Relaxed point defects in BiInO4 (Cmmm)

Each is one defect in a periodic cell, named by the atoms that it adds and removes. Nearby atoms may have rearranged, and its site needn't be the most stable one. Unless it was free, the lattice is the bulk crystal's, which may come from another functional.

One interstitial Cl atom (Bi12ClIn12O48), relaxed in r2SCAN with the lattice free:
73
Lattice="-6.8243 -7.2063 0.0001 -6.7751 7.1595 0 0 -0.0001 -10.0668" pbc="T T T"
O -5.495 -3.654 -10.055
O -8.159 -3.589 -10.061
O -11.503 0.038 -10.055
O -8.839 -0.027 -10.061
Bi -6.785 -6.988 -10.011
Bi -10.227 -3.552 -10.048
Bi -6.771 -0.064 -10.048
O -2.041 0.391 -10.038
O -8.133 3.199 -10.038
Bi -10.214 3.372 -10.011
O -3.324 -2.259 -8.469
O -6.851 5.849 -8.469
In -6.83 -3.577 -8.372
O -10.223 -2.227 -8.385
O -6.776 -1.389 -8.385
In -10.168 -0.039 -8.372
In -3.369 0.007 -8.404
O -6.71 1.329 -8.388
O -3.464 2.261 -8.388
In -6.805 3.583 -8.404
O -6.745 -5.772 -8.292
O -10.254 2.156 -8.292
O -8.177 -3.582 -6.717
O -5.471 -3.462 -6.717
Bi -3.413 -3.516 -6.717
O -11.527 -0.154 -6.717
O -4.68 -0.085 -6.717
O -8.821 -0.034 -6.717
Bi -6.752 -0.009 -6.717
O -2.053 0.003 -6.717
O -8.122 3.588 -6.717
Bi -3.422 3.599 -6.717
O -5.494 3.676 -6.717
Bi -6.761 7.107 -6.717
O -6.745 -5.772 -5.141
In -6.83 -3.577 -5.061
In -10.168 -0.039 -5.061
O -10.254 2.156 -5.141
O -3.323 -2.259 -4.964
O -10.223 -2.227 -5.048
O -6.776 -1.389 -5.048
In -3.369 0.007 -5.03
O -6.71 1.329 -5.045
O -3.464 2.261 -5.045
In -6.805 3.583 -5.03
O -6.851 5.849 -4.964
Bi -6.785 -6.988 -3.422
O -5.495 -3.654 -3.379
Bi -10.227 -3.552 -3.385
O -8.159 -3.589 -3.373
Bi -6.771 -0.064 -3.385
O -11.503 0.038 -3.379
O -8.839 -0.027 -3.373
O -2.041 0.391 -3.396
O -8.133 3.199 -3.396
Bi -10.214 3.372 -3.422
O -4.687 -0.057 -3.35
O -5.487 3.647 -3.35
O -6.765 -5.728 -1.683
In -6.829 -3.556 -1.683
O -3.51 -2.361 -1.683
O -10.207 -2.215 -1.683
Cl -1.699 -1.785 -1.683
O -6.791 -1.401 -1.683
In -10.169 -0.06 -1.683
In -3.416 0.265 -1.683
O -6.679 1.234 -1.683
O -10.234 2.112 -1.683
O -3.496 2.357 -1.683
In -6.758 3.326 -1.683
O -6.664 5.952 -1.683
O -4.687 -0.057 -0.017
O -5.487 3.647 -0.017
